Relaxed crystal structures

Ca3Cu2O5 (Immm), relaxed in r2SCAN+U:
{"group": "Immm", "cell": {"a": 3.207, "b": 3.809, "c": 19.87}, "sites": [["Ca", "2a", 0, 0, 0], ["Ca", "4i", 0, 0, 0.1883], ["Cu", "4i", 0, 0, 0.4022], ["O", "2c", 0.5, 0.5, 0], ["O", "4i", 0, 0, 0.3044], ["O", "4j", 0.5, 0, 0.0966]]}

CuMg3O4 (I4/mcm), relaxed in r2SCAN+U:
{"group": "I4/mcm", "cell": {"a": 6, "c": 8.311}, "sites": [["Cu", "4d", 0, 0.5, 0], ["Mg", "4c", 0, 0, 0], ["Mg", "8e", 0.25, 0.25, 0.25], ["O", "4a", 0, 0, 0.25], ["O", "4b", 0, 0.5, 0.25], ["O", "8h", 0.2298, 0.7298, 0]]}

CuGaO2 (P63/mmc), relaxed in r2SCAN+U:
{"group": "P6_3/mmc", "cell": {"a": 2.964, "c": 11.482}, "sites": [["Cu", "2c", "1/3", "2/3", 0.25], ["Ga", "2a", 0, 0, 0], ["O", "4f", "1/3", "2/3", 0.0878]]}

CuGaO2 (Pna21), relaxed in r2SCAN+U:
{"group": "Pna2_1", "cell": {"a": 5.413, "b": 6.597, "c": 5.307}, "sites": [["Ga", "4a", 0.08, 0.1236, 0], ["Cu", "4a", 0.4345, 0.1347, 0.5086], ["O", "4a", 0.4065, 0.1466, 0.9034], ["O", "4a", 0.0589, 0.0995, 0.3461]]}

CuGaO2 (I-4m2), relaxed in r2SCAN+U:
{"group": "I-4m2", "cell": {"a": 3.079, "c": 11.409}, "sites": [["Ga", "2a", 0, 0, 0], ["Cu", "2c", 0, 0.5, 0.25], ["O", "4f", 0, 0.5, 0.0885]]}
